Relaxed crystal structures

Rb7Au5O2 (Immm), relaxed in PBE:
{"group": "Immm", "cell": {"a": 5.82, "b": 9.464, "c": 17.024}, "sites": [["Rb", "2a", 0, 0, 0], ["Rb", "4h", 0, 0.2102, 0.5], ["Rb", "8l", 0, 0.2799, 0.1655], ["Au", "2d", 0.5, 0, 0.5], ["Au", "4i", 0, 0, 0.3064], ["Au", "4j", 0.5, 0, 0.1485], ["O", "4g", 0, 0.2858, 0]]}

RbAuO (I4/mmm), relaxed in PBE:
{"group": "I4/mmm", "cell": {"a": 10.118, "c": 5.949}, "sites": [["Au", "8h", 0.148, 0.148, 0], ["O", "8i", 0.2862, 0, 0], ["Rb", "8j", 0.1937, 0.5, 0]]}

Rb3IrO4 (I4/mmm), relaxed in PBE:
{"group": "I4/mmm", "cell": {"a": 6.613, "c": 7.666}, "sites": [["Rb", "2a", 0, 0, 0], ["Rb", "4d", 0, 0.5, 0.25], ["Ir", "2b", 0, 0, 0.5], ["O", "8h", 0.3003, 0.3003, 0]]}

RbRhO2 (P63/mmc), relaxed in PBE:
{"group": "P6_3/mmc", "cell": {"a": 3.278, "c": 11.942}, "sites": [["Rh", "2a", 0, 0, 0], ["Rb", "2d", "1/3", "2/3", 0.75], ["O", "4f", "1/3", "2/3", 0.0782]]}
